Relaxed crystal structures

VIr (Cmmm), relaxed in PBEsol:
{"group": "Cmmm", "cell": {"a": 5.764, "b": 6.671, "c": 2.78}, "sites": [["V", "4g", 0.2038, 0, 0], ["Ir", "4j", 0, 0.2845, 0.5]]}
